Relaxed structures from a DFT study of these cases:
- SiH3Cl adsorbed on amorphous Si2N2O with 1.7 NH2, 3.4 OH and 3.4 NH per nm²
- the reaction N-H* + SiH3Cl → N-SiH3* + HCl on amorphous Si2N2O with 1.7 NH2, 3.4 OH and 3.4 NH per nm²
- the reaction O-H* + SiH3Cl → O-SiH3* + HCl on amorphous Si2N2O with 1.7 NH2, 3.4 OH and 3.4 NH per nm²

They can include metastable forms and reference structures, such as a clean host or a free molecule. Learned potentials proposed many of the starting structures, and made any amorphous part.

A slab (H24N38O18Si35), relaxed in r2SCAN+rVV10 with the first 43 atoms held:
115
Lattice="10.922 0 0 0.0679 10.7905 0 0 0 30" pbc="T T F"
H 0.708 9.594 6
H 10.115 7.177 6.79
N 0.896 10.101 6.853
H 7.608 5.787 6.981
H 4.85 7.588 7.139
H 3.106 3.447 7.18
H 0.412 4.178 7.15
H 6.426 8.573 7.28
H 3.903 5.499 7.486
H 7.761 3.693 7.649
O 9.733 1.228 7.785
H 4.053 0.94 7.923
N 7.094 8.241 7.956
Si 10.594 10.637 7.956
N 2.712 3.195 8.079
Si 4.576 6.609 8.206
Si 7.427 6.565 8.23
Si 10.137 7.73 8.165
N 9.49 9.339 8.226
N 7.232 0.273 8.261
Si 1.631 9.395 8.302
H 3.095 9.39 8.338
N 7.762 3.068 8.436
Si 1.142 3.917 8.402
H 6.286 0.528 8.525
Si 8.35 1.5 8.583
N 0.922 7.84 8.628
Si 3.59 1.934 8.909
Si 7.85 9.495 8.861
N 6.018 6.035 9.082
N 8.939 6.819 9.06
N 0.775 10.541 9.269
N 3.588 7.161 9.469
O 0.424 2.97 9.571
N 1.164 5.246 9.554
Si 1.85 6.815 9.665
O 4.874 2.335 9.835
O 2.588 1.441 10.069
Si 8.107 3.356 10.133
N 8.503 1.684 10.304
N 9.365 4.446 10.44
Si 9.002 6.091 10.548
Si 0.161 4.258 10.594
Si 1.458 0.439 10.609
N 7.653 9.66 10.609
Si 6.164 5.467 10.73
N 6.687 3.829 10.953
Si 3.831 7.171 11.188
Si 7.767 0.538 11.256
Si 5.567 2.568 11.288
O 10.336 6.609 11.291
N 2.101 7.253 11.347
O 2.449 10.032 11.269
N 7.524 6.308 11.393
O 4.795 5.887 11.497
N 0.434 1.039 11.889
N 6.268 1.113 11.972
O 4.387 8.366 12.143
Si 1.805 8.778 12.068
N 0.135 9.108 12.078
O 4.592 3.362 12.292
N 0.419 4.021 12.322
Si 7.959 9.207 12.314
N 8.797 10.726 12.536
Si 10.424 7.639 12.555
Si 10.465 10.613 12.684
Si 0.831 2.422 12.866
Si 8.008 6.411 13.037
N 8.825 7.916 12.974
N 2.45 2.234 13.332
Si 5.913 0.172 13.44
N 6.624 9.33 13.399
Si 3.685 3.372 13.601
Si 10.742 5.072 13.72
N 0.362 6.741 13.707
N 2.307 8.675 13.719
Si 3.981 8.971 13.658
N 4.301 10.68 13.741
N 8.981 5.154 13.766
O 3.197 4.821 14.11
O 10.898 2.149 14.259
N 6.87 6.456 14.295
O 10.712 10.472 14.316
Si 3.244 1.125 14.407
O 6.592 0.963 14.719
Si 6.444 8.099 14.693
O 6.802 3.688 14.803
Si 1.375 7.668 14.781
N 4.381 2.41 14.871
Si 7.682 5.052 14.985
N 4.776 8.216 14.955
N 0.626 4.562 15.145
Si 0.333 0.882 15.227
Si 6.034 2.362 15.358
H 4.25 7.471 15.408
N 2.016 0.664 15.51
Si 2.258 5.009 15.466
H 10.784 9.084 15.528
H 0.334 3.699 15.571
N 2.358 6.678 15.783
O 0.517 8.484 15.908
O 7.396 8.484 15.972
H 7.459 9.426 16.151
H 2.276 10.705 16.166
H 3.369 3.386 16.454
N 8.053 5.219 16.623
O 10.514 1.001 16.663
H 9.554 1.068 16.653
O 2.826 4.145 16.718
H 2.208 6.91 16.759
H 8.521 6.06 16.929
N 6.369 2.289 17.031
H 8.347 4.416 17.158
H 6.043 1.493 17.56
H 6.235 3.133 17.571

A slab (H26N38O18Si36), relaxed in r2SCAN+rVV10 with the first 43 atoms held:
118
Lattice="10.922 0 0 0.0679 10.7905 0 0 0 30" pbc="T T F"
H 0.708 9.594 6
H 10.115 7.177 6.79
N 0.896 10.101 6.853
H 7.608 5.787 6.981
H 4.85 7.588 7.139
H 3.106 3.447 7.18
H 0.412 4.178 7.15
H 6.426 8.573 7.28
H 3.903 5.499 7.486
H 7.761 3.693 7.649
O 9.733 1.228 7.785
H 4.053 0.94 7.923
N 7.094 8.241 7.956
Si 10.594 10.637 7.956
N 2.712 3.195 8.079
Si 4.576 6.609 8.206
Si 7.427 6.565 8.23
Si 10.137 7.73 8.165
N 9.49 9.339 8.226
N 7.232 0.273 8.261
Si 1.631 9.395 8.302
H 3.095 9.39 8.338
N 7.762 3.068 8.436
Si 1.142 3.917 8.402
H 6.286 0.528 8.525
Si 8.35 1.5 8.583
N 0.922 7.84 8.628
Si 3.59 1.934 8.909
Si 7.85 9.495 8.861
N 6.018 6.035 9.082
N 8.939 6.819 9.06
N 0.775 10.541 9.269
N 3.588 7.161 9.469
O 0.424 2.97 9.571
N 1.164 5.246 9.554
Si 1.85 6.815 9.665
O 4.874 2.335 9.835
O 2.588 1.441 10.069
Si 8.107 3.356 10.133
N 8.503 1.684 10.304
N 9.365 4.446 10.44
Si 9.002 6.091 10.548
Si 0.161 4.258 10.594
Si 1.456 0.441 10.609
N 7.653 9.661 10.613
Si 6.164 5.468 10.73
N 6.687 3.829 10.953
Si 3.832 7.175 11.188
Si 7.767 0.539 11.259
Si 5.567 2.568 11.289
O 10.336 6.612 11.288
N 2.101 7.257 11.346
O 2.448 10.035 11.271
N 7.524 6.312 11.39
O 4.797 5.893 11.499
N 0.428 1.04 11.887
N 6.269 1.114 11.978
O 4.387 8.371 12.144
Si 1.803 8.781 12.067
N 0.133 9.11 12.08
O 4.588 3.37 12.283
N 0.418 4.021 12.32
Si 7.96 9.209 12.32
N 8.795 10.729 12.541
Si 10.426 7.639 12.553
Si 10.464 10.616 12.688
Si 0.829 2.42 12.864
Si 8.01 6.415 13.032
N 8.828 7.918 12.977
N 2.449 2.231 13.315
N 6.631 9.329 13.417
Si 5.921 0.177 13.455
Si 3.677 3.377 13.59
Si 10.743 5.07 13.715
N 0.366 6.737 13.701
N 2.304 8.678 13.719
Si 3.977 8.977 13.657
N 4.307 10.681 13.746
N 8.982 5.157 13.758
O 3.182 4.824 14.1
O 10.901 2.151 14.259
N 6.876 6.459 14.29
O 10.714 10.478 14.321
Si 3.246 1.131 14.399
O 6.588 0.983 14.728
Si 6.428 8.091 14.693
O 6.767 3.711 14.782
Si 1.372 7.668 14.777
N 4.371 2.42 14.86
Si 7.687 5.044 14.973
N 4.763 8.208 14.953
N 0.619 4.564 15.146
Si 0.339 0.889 15.232
Si 6.019 2.38 15.356
H 4.231 7.458 15.391
N 2.024 0.679 15.505
Si 2.252 5.008 15.462
H 10.813 9.119 15.49
H 0.314 3.71 15.583
N 2.353 6.677 15.782
O 0.496 8.48 15.893
O 7.312 8.482 16.009
H 2.291 10.752 16.193
H 3.351 3.375 16.446
N 8.094 5.153 16.608
H 9.599 0.853 16.723
O 10.55 1 16.678
O 2.831 4.149 16.713
H 2.205 6.911 16.758
H 8.735 5.869 16.916
N 6.327 2.343 17.034
H 8.208 4.299 17.133
H 8.256 10.547 17.177
Si 7.291 9.432 17.325
H 6.097 1.502 17.544
H 6.071 3.156 17.577
H 5.945 10.026 17.551
H 7.676 8.632 18.509

A slab (ClH27N38O18Si36), relaxed in r2SCAN+rVV10 with the first 43 atoms held:
120
Lattice="10.922 0 0 0.0679 10.7905 0 0 0 30" pbc="T T F"
H 0.708 9.594 6
H 10.115 7.177 6.79
N 0.896 10.101 6.853
H 7.609 5.787 6.981
H 4.85 7.588 7.139
H 3.106 3.447 7.18
H 0.412 4.178 7.151
H 6.426 8.573 7.281
H 3.903 5.499 7.486
H 7.761 3.693 7.649
O 9.733 1.228 7.785
H 4.053 0.94 7.923
N 7.094 8.241 7.956
Si 10.594 10.637 7.956
N 2.712 3.195 8.079
Si 4.576 6.609 8.206
Si 7.427 6.565 8.23
Si 10.137 7.73 8.165
N 9.49 9.339 8.226
N 7.232 0.273 8.261
Si 1.631 9.395 8.302
H 3.095 9.39 8.338
N 7.762 3.069 8.437
Si 1.142 3.917 8.402
H 6.286 0.528 8.525
Si 8.35 1.501 8.583
N 0.922 7.84 8.628
Si 3.59 1.934 8.909
Si 7.85 9.495 8.861
N 6.018 6.035 9.082
N 8.939 6.819 9.06
N 0.775 10.541 9.269
N 3.588 7.161 9.469
O 0.424 2.97 9.571
N 1.164 5.246 9.554
Si 1.85 6.815 9.665
O 4.874 2.335 9.835
O 2.588 1.441 10.069
Si 8.107 3.356 10.133
N 8.503 1.684 10.305
N 9.365 4.446 10.44
Si 9.002 6.091 10.548
Si 0.161 4.258 10.594
Si 1.451 0.445 10.611
N 7.655 9.656 10.621
Si 6.157 5.463 10.725
N 6.687 3.828 10.954
Si 3.831 7.184 11.188
Si 7.767 0.538 11.262
Si 5.566 2.565 11.293
O 10.328 6.62 11.294
N 2.099 7.266 11.345
O 2.437 10.037 11.275
N 7.521 6.31 11.37
O 4.794 5.898 11.495
N 0.421 1.042 11.892
N 6.269 1.108 11.975
O 4.393 8.379 12.143
Si 1.791 8.786 12.072
N 0.12 9.118 12.109
O 4.601 3.38 12.292
N 0.42 4.027 12.321
Si 7.959 9.212 12.338
Si 10.414 7.641 12.566
N 8.789 10.731 12.552
Si 10.458 10.629 12.717
Si 0.831 2.423 12.863
Si 7.994 6.4 13.004
N 8.811 7.904 12.989
N 2.456 2.238 13.291
Si 5.934 0.19 13.475
N 6.647 9.328 13.465
Si 3.669 3.391 13.588
Si 10.755 5.075 13.711
N 0.366 6.742 13.702
N 2.301 8.688 13.718
Si 3.971 8.994 13.652
N 4.318 10.692 13.739
N 8.988 5.164 13.756
O 3.163 4.834 14.101
N 6.801 6.388 14.203
O 10.911 2.173 14.262
Si 3.25 1.14 14.383
O 10.698 10.515 14.353
O 6.592 1.032 14.714
Si 6.393 8.022 14.657
Si 1.364 7.685 14.78
N 4.354 2.441 14.862
O 6.849 3.674 14.893
Si 7.699 5.044 14.943
N 4.75 8.209 14.945
N 0.599 4.586 15.166
Si 0.348 0.923 15.261
Si 5.976 2.384 15.409
H 4.193 7.493 15.412
N 2.037 0.675 15.472
Si 2.242 5.026 15.471
H 10.806 9.15 15.487
H 0.337 3.694 15.556
N 2.343 6.697 15.785
O 0.47 8.488 15.883
O 7.304 8.195 16.05
H 2.246 0.008 16.207
H 8.606 10.234 16.185
H 7.702 7.337 16.346
H 3.42 3.461 16.481
N 8.212 5.482 16.524
O 10.701 1.12 16.737
O 2.807 4.17 16.722
H 9.215 5.52 16.67
H 2.207 6.932 16.763
H 9.822 0.962 17.112
N 6.009 2.408 17.102
H 7.769 5.021 17.31
Si 7.792 9.767 17.319
H 6.352 10.071 17.328
H 5.248 1.954 17.587
H 6.868 2.18 17.591
H 8.304 8.685 18.178
Cl 8.334 0.616 18.677
